Relaxed structures from a DFT study of an adlayer of TaCp on N-terminated ε-TaN(10-11)

They can include metastable forms and reference structures, such as a clean host or a free molecule. Learned potentials proposed many of the starting structures, and made any amorphous part.

A slab (C30H30N84Ta90), relaxed in rev-vdW-DF2 with the first 98 atoms held:
234
Lattice="14.9646 0 0 -5.2147 13.088 0 0 0 27.5" pbc="T T F"
N 11.251 1.442 6
N 1.955 3.312 6
N 7.623 5.182 6
N -1.673 7.051 6
N 3.996 8.921 6
N 9.664 10.791 6
N 0.368 12.661 6
Ta 7.607 0.112 6.553
Ta 13.276 1.981 6.553
Ta 3.98 3.851 6.553
Ta 9.648 5.721 6.553
Ta 0.352 7.59 6.553
Ta 6.02 9.46 6.553
Ta -3.276 11.33 6.553
N 3.023 0.073 6.961
Ta 1.599 1.541 6.961
N 8.692 1.943 6.961
Ta 7.267 3.411 6.961
N -0.604 3.812 6.961
Ta -2.029 5.281 6.961
N 5.064 5.682 6.961
Ta 3.64 7.15 6.961
N 10.732 7.552 6.961
Ta 9.308 9.02 6.961
N 1.436 9.422 6.961
Ta 0.012 10.89 6.961
N 7.105 11.291 6.961
Ta 5.68 12.76 6.961
Ta 4.886 1.101 7.369
Ta 10.555 2.971 7.369
Ta 1.259 4.841 7.369
Ta 6.927 6.711 7.369
Ta -2.369 8.58 7.369
Ta 3.3 10.45 7.369
Ta 8.968 12.32 7.369
N -0.182 1.239 7.922
N 5.487 3.109 7.922
N 11.155 4.979 7.922
N 1.859 6.848 7.922
N 7.527 8.718 7.922
N -1.769 10.588 7.922
N 3.9 12.457 7.922
N 6.716 0.673 8.447
N 12.385 2.542 8.447
N 3.089 4.412 8.447
N 8.757 6.282 8.447
N -0.539 8.151 8.447
N 5.129 10.021 8.447
N -4.167 11.891 8.447
Ta 8.741 1.212 9
Ta -0.555 3.081 9
Ta 5.113 4.951 9
Ta 10.782 6.821 9
Ta 1.486 8.69 9
Ta 7.154 10.56 9
Ta -2.142 12.43 9
Ta 12.029 0.772 9.408
N 4.157 1.173 9.408
Ta 2.733 2.641 9.408
N 9.826 3.043 9.408
Ta 8.401 4.511 9.408
N 0.529 4.912 9.408
Ta -0.895 6.381 9.408
N 6.198 6.782 9.408
Ta 4.773 8.251 9.408
N -3.098 8.652 9.408
Ta 10.442 10.12 9.408
N 2.57 10.521 9.408
Ta 1.146 11.99 9.408
N 8.239 12.391 9.408
Ta 0.352 0.332 9.816
Ta 6.02 2.201 9.816
Ta 11.689 4.071 9.816
Ta 2.393 5.941 9.816
Ta 8.061 7.811 9.816
Ta -1.235 9.68 9.816
Ta 4.433 11.55 9.816
N 10.248 0.469 10.369
N 0.952 2.339 10.369
N 6.62 4.209 10.369
N 12.289 6.078 10.369
N 2.993 7.948 10.369
N 8.661 9.818 10.369
N -0.635 11.688 10.369
N 7.85 1.772 10.894
N -1.446 3.642 10.894
N 4.223 5.512 10.894
N 9.891 7.382 10.894
N 0.595 9.251 10.894
N 6.263 11.121 10.894
N -3.033 12.991 10.894
Ta 4.206 0.442 11.447
Ta 9.875 2.312 11.447
Ta 0.579 4.181 11.447
Ta 6.247 6.051 11.447
Ta -3.049 7.921 11.447
Ta 2.619 9.79 11.447
Ta 8.288 11.66 11.447
N 14.595 0.41 11.843
N 5.298 2.291 11.832
N 10.964 4.152 11.838
N 1.671 6.02 11.834
N 7.337 7.898 11.838
N 3.714 11.633 11.841
Ta 7.513 0.009 11.867
Ta 13.17 1.869 11.862
Ta 3.873 3.747 11.87
Ta 9.54 5.614 11.865
Ta 0.248 7.482 11.864
Ta 5.907 9.354 11.872
N -1.956 9.751 11.857
Ta -3.374 11.218 11.863
Ta 1.502 1.435 12.26
Ta 7.173 3.312 12.271
Ta 12.838 5.175 12.264
Ta 3.538 7.046 12.27
Ta 9.221 8.915 12.265
Ta -0.102 10.781 12.27
Ta 5.589 12.654 12.275
N 11.389 1.557 12.809
N 2.089 3.417 12.8
N 7.759 5.304 12.808
N -1.534 7.174 12.812
N 4.119 9.035 12.816
N 9.804 10.915 12.791
N 0.51 12.785 12.795
N 3.321 0.981 13.323
N 8.981 2.84 13.346
N -0.305 4.691 13.34
N 11.047 8.444 13.344
N 5.352 6.584 13.352
N 1.697 10.319 13.352
N 7.402 12.183 13.352
Ta 5.334 1.572 13.864
Ta 11.008 3.427 13.871
Ta 1.712 5.279 13.854
Ta 7.374 7.181 13.879
Ta -1.832 9.053 13.929
Ta 3.719 10.912 13.874
Ta 9.429 12.775 13.883
Ta 8.579 1.081 14.327
N 0.758 1.512 14.276
Ta -0.711 2.914 14.313
N 6.419 3.436 14.299
Ta 4.942 4.807 14.311
N 12.101 5.247 14.26
Ta 10.639 6.668 14.319
N 2.772 7.151 14.281
Ta 1.27 8.516 14.298
N 8.465 9.027 14.274
Ta 6.994 10.408 14.319
Ta -2.262 12.286 14.295
N 4.825 12.776 14.296
N -0.789 10.895 14.353
Ta 1.036 11.995 14.613
Ta 12.006 0.704 14.7
Ta 2.689 2.551 14.693
Ta 8.377 4.449 14.693
Ta -0.933 6.265 14.688
Ta 4.707 8.168 14.699
Ta 10.422 10.041 14.668
N -0.47 8.175 15.188
N 6.724 0.785 15.333
N 12.413 2.68 15.259
N 3.109 4.51 15.316
N 8.771 6.4 15.283
N 5.14 10.126 15.277
N -4.113 11.985 15.262
Ta 1.179 0.739 16.182
Ta 6.683 2.608 16.177
Ta 12.378 4.527 16.207
Ta 2.958 6.333 16.161
Ta 8.838 8.232 16.151
Ta 5.104 11.923 16.155
H -3.665 10.096 16.824
H 6.391 5.739 16.867
H 9.938 1.846 16.956
H 2.012 9.287 16.953
H 12.521 0.958 17.059
H 8.917 4.713 17.129
H 4.702 8.848 17.139
H 3.47 2.595 17.207
C 10.397 9.581 17.212
C 11.611 0.386 17.3
C 3.916 8.107 17.305
H 8.82 11.164 17.259
H -1.301 13.026 17.335
C 10.276 0.919 17.417
C 7.969 4.204 17.351
C 6.659 4.802 17.355
C 2.488 8.392 17.353
C 2.721 1.85 17.491
C 2.99 0.428 17.634
C 9.146 10.181 17.593
H 0.064 4.882 17.774
H 11.317 7.622 17.776
C 10.459 8.275 17.837
C 5.769 3.921 18.021
C -0.989 4.746 18.011
C 1.456 2.093 18.136
H 13.741 2.523 18.118
C 7.877 2.98 18.137
H 4.699 4.079 18.135
H -1.716 6.859 18.086
C 4.118 6.896 18.102
C 1.849 7.348 18.077
C 6.416 12.223 18.051
C 4.262 13.061 18.116
H 0.973 3.06 18.22
C 13.296 3.51 18.209
C -1.939 5.797 18.165
H 0.776 7.262 18.233
H 8.406 0.052 18.288
C 8.405 9.213 18.323
H 7.302 11.65 18.291
C -3.32 12.924 18.329
C 11.754 5.203 18.419
H 5.085 6.498 18.39
H 8.717 2.388 18.476
C 6.518 2.827 18.55
C 11.926 3.783 18.457
C 9.236 8.063 18.53
C 0.941 0.852 18.604
H 10.817 5.721 18.601
C 2.845 6.46 18.573
H -3.434 11.869 18.568
C 5.103 11.995 18.556
H 11.154 3.049 18.662
H 7.389 9.332 18.695
H -0.012 0.704 19.109
H 8.951 7.179 19.099
H 4.778 11.139 19.143
H 6.112 2.016 19.152
H 2.652 5.571 19.172

A slab (C30H30N84Ta90), relaxed in rev-vdW-DF2 with the first 98 atoms held:
234
Lattice="14.9646 0 0 -5.2147 13.088 0 0 0 27.5" pbc="T T F"
N 11.251 1.442 6
N 1.955 3.312 6
N 7.623 5.182 6
N -1.673 7.051 6
N 3.996 8.921 6
N 9.664 10.791 6
N 0.368 12.661 6
Ta 7.607 0.112 6.553
Ta 13.276 1.981 6.553
Ta 3.98 3.851 6.553
Ta 9.648 5.721 6.553
Ta 0.352 7.59 6.553
Ta 6.02 9.46 6.553
Ta -3.276 11.33 6.553
N 3.023 0.073 6.961
Ta 1.599 1.541 6.961
N 8.692 1.943 6.961
Ta 7.267 3.411 6.961
N -0.604 3.812 6.961
Ta -2.029 5.281 6.961
N 5.064 5.682 6.961
Ta 3.64 7.15 6.961
N 10.732 7.552 6.961
Ta 9.308 9.02 6.961
N 1.436 9.422 6.961
Ta 0.012 10.89 6.961
N 7.105 11.291 6.961
Ta 5.68 12.76 6.961
Ta 4.886 1.101 7.369
Ta 10.555 2.971 7.369
Ta 1.259 4.841 7.369
Ta 6.927 6.711 7.369
Ta -2.369 8.58 7.369
Ta 3.3 10.45 7.369
Ta 8.968 12.32 7.369
N -0.182 1.239 7.922
N 5.487 3.109 7.922
N 11.155 4.979 7.922
N 1.859 6.848 7.922
N 7.527 8.718 7.922
N -1.769 10.588 7.922
N 3.9 12.457 7.922
N 6.716 0.673 8.447
N 12.385 2.542 8.447
N 3.089 4.412 8.447
N 8.757 6.282 8.447
N -0.539 8.151 8.447
N 5.129 10.021 8.447
N -4.167 11.891 8.447
Ta 8.741 1.212 9
Ta -0.555 3.081 9
Ta 5.113 4.951 9
Ta 10.782 6.821 9
Ta 1.486 8.69 9
Ta 7.154 10.56 9
Ta -2.142 12.43 9
Ta 12.029 0.772 9.408
N 4.157 1.173 9.408
Ta 2.733 2.641 9.408
N 9.826 3.043 9.408
Ta 8.401 4.511 9.408
N 0.529 4.912 9.408
Ta -0.895 6.381 9.408
N 6.198 6.782 9.408
Ta 4.773 8.251 9.408
N -3.098 8.652 9.408
Ta 10.442 10.12 9.408
N 2.57 10.521 9.408
Ta 1.146 11.99 9.408
N 8.239 12.391 9.408
Ta 0.352 0.332 9.816
Ta 6.02 2.201 9.816
Ta 11.689 4.071 9.816
Ta 2.393 5.941 9.816
Ta 8.061 7.811 9.816
Ta -1.235 9.68 9.816
Ta 4.433 11.55 9.816
N 10.248 0.469 10.369
N 0.952 2.339 10.369
N 6.62 4.209 10.369
N 12.289 6.078 10.369
N 2.993 7.948 10.369
N 8.661 9.818 10.369
N -0.635 11.688 10.369
N 7.85 1.772 10.894
N -1.446 3.642 10.894
N 4.223 5.512 10.894
N 9.891 7.382 10.894
N 0.595 9.251 10.894
N 6.263 11.121 10.894
N -3.033 12.991 10.894
Ta 4.206 0.442 11.447
Ta 9.875 2.312 11.447
Ta 0.579 4.181 11.447
Ta 6.247 6.051 11.447
Ta -3.049 7.921 11.447
Ta 2.619 9.79 11.447
Ta 8.288 11.66 11.447
N 14.596 0.412 11.835
N 5.296 2.289 11.841
N 1.67 6.019 11.838
N 7.339 7.892 11.844
N -1.956 9.771 11.832
N 3.708 11.632 11.836
Ta 7.498 0.005 11.865
Ta 13.171 1.871 11.864
Ta 3.868 3.745 11.868
N 10.967 4.141 11.857
Ta 9.55 5.608 11.863
Ta 0.252 7.485 11.857
Ta 5.91 9.351 11.865
Ta -3.379 11.226 11.869
Ta 1.501 1.44 12.274
Ta 7.176 3.31 12.269
Ta 12.822 5.171 12.271
Ta 3.546 7.043 12.259
Ta 9.21 8.915 12.263
Ta -0.08 10.788 12.278
Ta 5.582 12.649 12.263
N 11.388 1.562 12.812
N 2.083 3.431 12.82
N 7.764 5.306 12.794
N -1.529 7.177 12.793
N 4.125 9.042 12.801
N 9.801 10.897 12.8
N 0.501 12.786 12.807
N 9.003 2.839 13.344
N 11.032 8.459 13.322
N 7.407 12.165 13.342
N 3.31 0.981 13.356
N -0.344 4.702 13.357
N 5.37 6.588 13.351
N 1.733 10.306 13.353
Ta 5.326 1.578 13.883
Ta 11.09 3.442 13.931
Ta 1.684 5.305 13.87
Ta 7.392 7.171 13.886
Ta -1.919 9.059 13.87
Ta 3.757 10.909 13.866
Ta 9.425 12.758 13.854
N 2.804 7.113 14.226
Ta 8.599 1.061 14.318
N 0.739 1.545 14.287
Ta -0.772 2.9 14.303
N 6.408 3.43 14.284
Ta 4.93 4.82 14.311
N 12.133 5.286 14.346
Ta 10.661 6.673 14.287
Ta 1.353 8.532 14.339
N 8.46 9.003 14.288
Ta 6.983 10.393 14.314
N -0.829 10.916 14.322
Ta -2.303 12.29 14.316
N 4.845 12.722 14.251
Ta -0.995 6.381 14.604
Ta 11.984 0.651 14.686
Ta 2.679 2.588 14.714
Ta 8.377 4.429 14.675
Ta 4.713 8.179 14.695
Ta 10.403 10.028 14.689
Ta 1.14 11.938 14.686
N 12.452 2.561 15.189
N 6.733 0.802 15.27
N 3.114 4.588 15.255
N 8.812 6.375 15.258
N -0.545 8.247 15.318
N 5.139 10.136 15.285
N -4.136 11.982 15.303
Ta 0.948 0.714 16.158
Ta 6.802 2.626 16.153
Ta 2.972 6.473 16.19
Ta 8.91 8.204 16.181
Ta -0.457 10.043 16.172
Ta 5.129 11.997 16.203
H 9.121 4.643 16.858
H 4.434 0.014 17.011
H 2.641 3.282 17.047
H -0.068 3.607 16.981
H 1.812 12.18 16.952
C 1.9 2.496 17.235
C 8.299 3.993 17.22
H 11.709 7.483 17.248
H -3.78 10.127 17.163
C 0.903 11.628 17.248
C 0.462 2.731 17.355
C 10.457 9.354 17.439
C -0.417 12.172 17.446
H 9.457 2.099 17.527
H 6.561 5.379 17.555
C 10.777 7.939 17.57
H 7.861 12.206 17.624
C 8.544 2.65 17.717
C 7.029 4.422 17.761
C 6.817 12.141 17.92
H 11.451 1.218 17.993
C 2.185 1.3 18.04
C 0.964 10.376 17.983
C 11.164 0.173 18.093
C -0.098 1.673 18.128
H 5.386 6.849 18.148
H 3.594 8.804 18.098
C 9.207 9.553 18.131
H 1.858 9.78 18.102
H 6.429 9.937 18.071
C 4.312 6.705 18.203
C 3.351 7.753 18.205
C 6.066 10.957 18.18
C -1.178 11.224 18.177
H 3.178 0.94 18.286
H 4.054 4.481 18.298
C 3.61 5.47 18.31
C 2.056 7.167 18.292
C 9.726 7.31 18.3
H 1.104 7.688 18.295
H 8.7 10.502 18.256
H 13.81 1.548 18.351
C 2.217 5.75 18.365
H -2.23 11.32 18.439
C 4.656 12.759 18.422
C 7.415 2.255 18.483
C 6.47 3.324 18.469
H 1.419 5.019 18.457
H 9.655 6.252 18.541
C 4.734 11.334 18.487
H 8.988 0.255 18.646
C 0.955 0.831 18.581
C 8.75 8.294 18.613
C -0.315 10.149 18.566
H 3.917 10.676 18.764
H 7.25 1.298 18.974
H 5.507 3.3 18.971
H 7.821 8.116 19.151
H -0.608 9.301 19.182
H -4.39 13.028 19.194

A slab (C35H35N84Ta91), relaxed in rev-vdW-DF2 with the first 98 atoms held:
245
Lattice="14.9646 0 0 -5.2147 13.088 0 0 0 27.5" pbc="T T F"
N 11.251 1.442 6
N 1.955 3.312 6
N 7.623 5.182 6
N -1.673 7.051 6
N 3.996 8.921 6
N 9.664 10.791 6
N 0.368 12.661 6
Ta 7.607 0.112 6.553
Ta 13.276 1.981 6.553
Ta 3.98 3.851 6.553
Ta 9.648 5.721 6.553
Ta 0.352 7.59 6.553
Ta 6.02 9.46 6.553
Ta -3.276 11.33 6.553
N 3.023 0.073 6.961
Ta 1.599 1.541 6.961
N 8.692 1.943 6.961
Ta 7.267 3.411 6.961
N -0.604 3.812 6.961
Ta -2.029 5.281 6.961
N 5.064 5.682 6.961
Ta 3.64 7.15 6.961
N 10.732 7.552 6.961
Ta 9.308 9.02 6.961
N 1.436 9.422 6.961
Ta 0.012 10.89 6.961
N 7.105 11.291 6.961
Ta 5.68 12.76 6.961
Ta 4.886 1.101 7.369
Ta 10.555 2.971 7.369
Ta 1.259 4.841 7.369
Ta 6.927 6.711 7.369
Ta -2.369 8.58 7.369
Ta 3.3 10.45 7.369
Ta 8.968 12.32 7.369
N -0.182 1.239 7.922
N 5.487 3.109 7.922
N 11.155 4.979 7.922
N 1.859 6.848 7.922
N 7.527 8.718 7.922
N -1.769 10.588 7.922
N 3.9 12.457 7.922
N 6.716 0.673 8.447
N 12.385 2.542 8.447
N 3.089 4.412 8.447
N 8.757 6.282 8.447
N -0.539 8.151 8.447
N 5.129 10.021 8.447
N -4.167 11.891 8.447
Ta 8.741 1.212 9
Ta -0.555 3.081 9
Ta 5.113 4.951 9
Ta 10.782 6.821 9
Ta 1.486 8.69 9
Ta 7.154 10.56 9
Ta -2.142 12.43 9
Ta 12.029 0.772 9.408
N 4.157 1.173 9.408
Ta 2.733 2.641 9.408
N 9.826 3.043 9.408
Ta 8.401 4.511 9.408
N 0.529 4.912 9.408
Ta -0.895 6.381 9.408
N 6.198 6.782 9.408
Ta 4.773 8.251 9.408
N -3.098 8.652 9.408
Ta 10.442 10.12 9.408
N 2.57 10.521 9.408
Ta 1.146 11.99 9.408
N 8.239 12.391 9.408
Ta 0.352 0.332 9.816
Ta 6.02 2.201 9.816
Ta 11.689 4.071 9.816
Ta 2.393 5.941 9.816
Ta 8.061 7.811 9.816
Ta -1.235 9.68 9.816
Ta 4.433 11.55 9.816
N 10.248 0.469 10.369
N 0.952 2.339 10.369
N 6.62 4.209 10.369
N 12.289 6.078 10.369
N 2.993 7.948 10.369
N 8.661 9.818 10.369
N -0.635 11.688 10.369
N 7.85 1.772 10.894
N -1.446 3.642 10.894
N 4.223 5.512 10.894
N 9.891 7.382 10.894
N 0.595 9.251 10.894
N 6.263 11.121 10.894
N -3.033 12.991 10.894
Ta 4.206 0.442 11.447
Ta 9.875 2.312 11.447
Ta 0.579 4.181 11.447
Ta 6.247 6.051 11.447
Ta -3.049 7.921 11.447
Ta 2.619 9.79 11.447
Ta 8.288 11.66 11.447
N 14.596 0.416 11.839
N 5.3 2.285 11.839
N 10.968 4.154 11.839
N 1.672 6.025 11.839
N 7.341 7.894 11.839
N -1.955 9.764 11.839
N 3.713 11.634 11.839
Ta 7.503 0.006 11.872
Ta 13.172 1.875 11.872
Ta 3.876 3.745 11.872
Ta 9.544 5.615 11.872
Ta 0.248 7.484 11.872
Ta 5.917 9.354 11.872
Ta -3.38 11.224 11.872
Ta 1.506 1.438 12.267
Ta 7.174 3.307 12.267
Ta 12.842 5.176 12.267
Ta 3.546 7.047 12.267
Ta 9.215 8.916 12.267
Ta -0.082 10.785 12.267
Ta 5.587 12.655 12.267
N 11.387 1.555 12.809
N 2.091 3.426 12.809
N 7.759 5.294 12.809
N -1.537 7.164 12.809
N 4.132 9.035 12.809
N 9.8 10.904 12.809
N 0.504 12.773 12.809
N 3.315 0.974 13.34
N 8.983 2.842 13.341
N -0.313 4.712 13.34
N 5.356 6.583 13.34
N 11.024 8.451 13.341
N 1.728 10.32 13.341
N 7.396 12.191 13.34
Ta 5.335 1.554 13.87
Ta 11.003 3.424 13.87
Ta 1.707 5.295 13.87
Ta 7.376 7.164 13.87
Ta -1.92 9.033 13.87
Ta 3.748 10.903 13.87
Ta 9.416 12.774 13.87
Ta 8.585 1.068 14.311
N 0.75 1.547 14.296
Ta -0.711 2.939 14.312
N 6.419 3.415 14.296
Ta 4.959 4.809 14.31
N 12.087 5.285 14.296
Ta 10.626 6.677 14.31
N 2.791 7.156 14.295
Ta 1.329 8.547 14.312
N 8.46 9.025 14.296
Ta 7 10.418 14.311
N -0.837 10.893 14.296
Ta -2.297 12.287 14.309
N 4.831 12.765 14.295
Ta 11.989 0.691 14.695
Ta 2.694 2.562 14.694
Ta 8.362 4.43 14.694
Ta -0.935 6.299 14.694
Ta 4.735 8.171 14.694
Ta 10.404 10.04 14.694
Ta 1.106 11.908 14.694
N 6.742 0.778 15.306
N 12.411 2.649 15.306
N 3.118 4.523 15.3
N 8.784 6.389 15.303
N -0.514 8.256 15.307
N 5.158 10.131 15.302
N -4.138 12.002 15.299
Ta 1.016 0.723 16.172
Ta 6.683 2.589 16.173
Ta 12.348 4.46 16.173
Ta 3.056 6.333 16.172
Ta 8.726 8.199 16.173
Ta -0.575 10.068 16.173
Ta 5.093 11.941 16.173
H 4.289 0.054 16.857
H 9.92 1.918 16.872
H 0.568 3.775 16.875
H 6.303 5.657 16.857
H -2.965 7.534 16.861
H 2.62 9.386 16.877
H 8.29 11.254 16.867
H 12.473 0.993 17.121
H 3.146 2.914 17.094
H 8.855 4.726 17.114
H -0.429 6.569 17.133
H 5.193 8.512 17.1
H -4.1 10.381 17.095
H 1.612 12.18 17.131
C 2.24 2.342 17.323
C 7.929 4.187 17.347
C 4.284 7.946 17.33
C 9.955 9.816 17.325
C 11.55 0.449 17.353
C 10.22 0.999 17.372
C 0.897 2.862 17.37
C 6.601 4.74 17.363
C -1.362 6.044 17.366
C 12.282 6.613 17.368
C 2.943 8.472 17.372
C 8.615 10.342 17.366
C 0.679 11.654 17.364
C -0.642 12.221 17.365
C 9.369 0.08 18.045
C 5.746 3.827 18.039
C 11.409 5.707 18.031
C -1.515 11.316 18.029
C 2.243 1.117 18.112
C 0.082 1.927 18.063
C 7.885 2.964 18.135
C -1.428 4.82 18.149
H 10.335 5.837 18.144
C 4.278 6.72 18.117
C 2.121 7.539 18.061
C 9.949 8.592 18.115
C 7.792 9.412 18.058
C 0.614 10.431 18.148
H -2.588 11.444 18.143
C 6.295 12.311 18.137
H 8.295 0.192 18.171
H 13.972 2.012 18.211
H 4.673 3.943 18.163
H 1.047 7.631 18.206
H 6.718 9.504 18.203
H 3.131 0.594 18.436
H 5.163 6.191 18.443
H 10.834 8.065 18.442
H 8.753 2.415 18.473
H -0.572 4.258 18.494
H 1.471 9.869 18.493
H 7.164 11.762 18.473
C 0.911 0.884 18.567
C 6.538 2.762 18.56
C 12.181 4.631 18.558
C 2.943 6.491 18.566
C 8.614 8.365 18.566
C -0.741 10.241 18.557
C 4.948 12.103 18.562
H 0.572 0.045 19.174
H 6.167 1.934 19.162
H 11.795 3.807 19.154
H 2.599 5.653 19.17
H 8.27 7.529 19.173
H -1.126 9.417 19.155
H 4.58 11.272 19.16

A slab (C35H35N84Ta91), relaxed in rev-vdW-DF2 with the first 98 atoms held:
245
Lattice="14.9646 0 0 -5.2147 13.088 0 0 0 27.5" pbc="T T F"
N 11.251 1.442 6
N 1.955 3.312 6
N 7.623 5.182 6
N -1.673 7.051 6
N 3.996 8.921 6
N 9.664 10.791 6
N 0.368 12.661 6
Ta 7.607 0.112 6.553
Ta 13.276 1.981 6.553
Ta 3.98 3.851 6.553
Ta 9.648 5.721 6.553
Ta 0.352 7.59 6.553
Ta 6.02 9.46 6.553
Ta -3.276 11.33 6.553
N 3.023 0.073 6.961
Ta 1.599 1.541 6.961
N 8.692 1.943 6.961
Ta 7.267 3.411 6.961
N -0.604 3.812 6.961
Ta -2.029 5.281 6.961
N 5.064 5.682 6.961
Ta 3.64 7.15 6.961
N 10.732 7.552 6.961
Ta 9.308 9.02 6.961
N 1.436 9.422 6.961
Ta 0.012 10.89 6.961
N 7.105 11.291 6.961
Ta 5.68 12.76 6.961
Ta 4.886 1.101 7.369
Ta 10.555 2.971 7.369
Ta 1.259 4.841 7.369
Ta 6.927 6.711 7.369
Ta -2.369 8.58 7.369
Ta 3.3 10.45 7.369
Ta 8.968 12.32 7.369
N -0.182 1.239 7.922
N 5.487 3.109 7.922
N 11.155 4.979 7.922
N 1.859 6.848 7.922
N 7.527 8.718 7.922
N -1.769 10.588 7.922
N 3.9 12.457 7.922
N 6.716 0.673 8.447
N 12.385 2.542 8.447
N 3.089 4.412 8.447
N 8.757 6.282 8.447
N -0.539 8.151 8.447
N 5.129 10.021 8.447
N -4.167 11.891 8.447
Ta 8.741 1.212 9
Ta -0.555 3.081 9
Ta 5.113 4.951 9
Ta 10.782 6.821 9
Ta 1.486 8.69 9
Ta 7.154 10.56 9
Ta -2.142 12.43 9
Ta 12.029 0.772 9.408
N 4.157 1.173 9.408
Ta 2.733 2.641 9.408
N 9.826 3.043 9.408
Ta 8.401 4.511 9.408
N 0.529 4.912 9.408
Ta -0.895 6.381 9.408
N 6.198 6.782 9.408
Ta 4.773 8.251 9.408
N -3.098 8.652 9.408
Ta 10.442 10.12 9.408
N 2.57 10.521 9.408
Ta 1.146 11.99 9.408
N 8.239 12.391 9.408
Ta 0.352 0.332 9.816
Ta 6.02 2.201 9.816
Ta 11.689 4.071 9.816
Ta 2.393 5.941 9.816
Ta 8.061 7.811 9.816
Ta -1.235 9.68 9.816
Ta 4.433 11.55 9.816
N 10.248 0.469 10.369
N 0.952 2.339 10.369
N 6.62 4.209 10.369
N 12.289 6.078 10.369
N 2.993 7.948 10.369
N 8.661 9.818 10.369
N -0.635 11.688 10.369
N 7.85 1.772 10.894
N -1.446 3.642 10.894
N 4.223 5.512 10.894
N 9.891 7.382 10.894
N 0.595 9.251 10.894
N 6.263 11.121 10.894
N -3.033 12.991 10.894
Ta 4.206 0.442 11.447
Ta 9.875 2.312 11.447
Ta 0.579 4.181 11.447
Ta 6.247 6.051 11.447
Ta -3.049 7.921 11.447
Ta 2.619 9.79 11.447
Ta 8.288 11.66 11.447
N 14.592 0.411 11.837
N 5.298 2.289 11.839
N 10.97 4.155 11.837
N 1.669 6.018 11.836
N 7.34 7.899 11.838
N -1.955 9.766 11.84
N 3.711 11.63 11.838
Ta 7.505 0.004 11.868
Ta 13.163 1.873 11.867
Ta 3.872 3.748 11.874
Ta 9.549 5.615 11.87
Ta 0.244 7.481 11.865
Ta 5.91 9.356 11.876
Ta -3.376 11.225 11.869
Ta 1.507 1.435 12.256
Ta 7.168 3.313 12.269
Ta 12.845 5.173 12.275
Ta 3.545 7.036 12.255
Ta 9.219 8.92 12.27
Ta -0.086 10.788 12.276
Ta 5.583 12.648 12.271
N 11.383 1.551 12.807
N 2.085 3.432 12.805
N 7.764 5.299 12.808
N -1.537 7.167 12.806
N 4.121 9.033 12.802
N 9.806 10.91 12.81
N 0.506 12.776 12.809
N 3.323 0.989 13.343
N 8.984 2.853 13.339
N 5.364 6.584 13.344
N 11.026 8.461 13.345
N 7.394 12.178 13.348
N -0.307 4.69 13.36
N 1.729 10.315 13.356
Ta 5.338 1.563 13.869
Ta 11.005 3.429 13.872
Ta 1.712 5.291 13.868
Ta 7.383 7.168 13.864
Ta -1.922 9.045 13.875
Ta 3.748 10.895 13.867
Ta 9.42 12.772 13.867
N 0.776 1.5 14.226
N 2.809 7.097 14.227
Ta 8.591 1.069 14.287
Ta -0.688 2.897 14.333
N 6.401 3.44 14.292
Ta 4.924 4.825 14.319
N 12.092 5.286 14.309
Ta 10.637 6.684 14.307
Ta 1.357 8.514 14.316
N 8.465 9.039 14.291
Ta 6.989 10.408 14.317
N -0.853 10.912 14.31
Ta -2.317 12.315 14.315
N 4.829 12.754 14.298
Ta 11.987 0.693 14.688
Ta 2.676 2.584 14.704
Ta 8.353 4.438 14.696
Ta -0.914 6.316 14.689
Ta 4.697 8.157 14.694
Ta 10.412 10.072 14.706
Ta 1.104 11.921 14.698
N 6.77 0.798 15.27
N 12.389 2.632 15.308
N 3.102 4.544 15.328
N 8.804 6.399 15.288
N -0.509 8.265 15.276
N 5.138 10.098 15.344
N -4.127 12.069 15.277
Ta 0.911 0.896 16.2
Ta 6.702 2.609 16.151
Ta 12.414 4.426 16.166
Ta 2.976 6.462 16.2
Ta 8.727 8.205 16.159
Ta -0.511 10.064 16.163
Ta 5.066 11.911 16.173
H 10.113 1.924 16.813
H -2.92 7.489 16.909
H 8.069 11.185 16.908
H -0.334 6.582 16.987
H 1.217 12.613 17.008
H 8.322 5.181 17.138
H 5.604 5.298 17.109
H 10.701 10.547 17.092
H -1.487 12.774 17.218
H 12.546 0.797 17.263
C 7.639 4.352 17.34
C -1.247 6.031 17.259
C 9.857 9.873 17.29
C 0.54 11.79 17.261
C 10.298 0.994 17.35
C -2.576 6.572 17.386
C 8.472 10.287 17.372
C 11.572 0.352 17.482
C 6.201 4.478 17.497
C -0.872 11.949 17.563
H 3.666 9.071 17.715
C 9.309 0.157 17.936
H 1.46 3.362 17.945
H 1.13 8.095 17.922
C 0.976 10.568 17.927
H 8.242 0.355 17.951
C 8.023 3.138 18.048
C -1.217 4.799 18.029
C 3.372 8.057 17.974
H 2.003 10.229 17.962
C 1.206 2.321 18.128
H 13.922 2.266 18.12
C 11.597 5.638 18.107
C 2.045 7.546 18.086
C 9.966 8.642 18.074
C 7.746 9.291 18.082
C -0.096 1.742 18.194
H 9.044 2.83 18.237
C 5.732 3.331 18.209
H -0.33 4.216 18.224
C 4.27 6.982 18.23
H 5.355 7.052 18.226
H 6.668 9.281 18.234
C 6.145 12.232 18.25
C 2.156 1.271 18.268
H 3.235 1.39 18.268
H 10.531 5.731 18.307
C -1.285 10.808 18.316
C 1.441 0.054 18.439
C 0.053 0.336 18.388
H 4.696 3.089 18.429
C 2.127 6.163 18.436
H 10.896 8.172 18.366
C 3.499 5.825 18.531
C 4.75 12.125 18.53
H 9.005 12.7 18.516
C 6.851 2.544 18.588
C 12.444 4.58 18.561
C 8.665 8.313 18.56
C -0.146 10.005 18.589
H 6.919 11.584 18.641
H -3.342 12.163 18.59
H 1.286 5.514 18.653
H -2.287 10.576 18.666
H 3.89 4.853 18.801
H 4.266 11.337 19.105
H 6.8 1.617 19.157
H 12.131 3.743 19.183
H 8.403 7.443 19.162
H -0.165 9.087 19.173
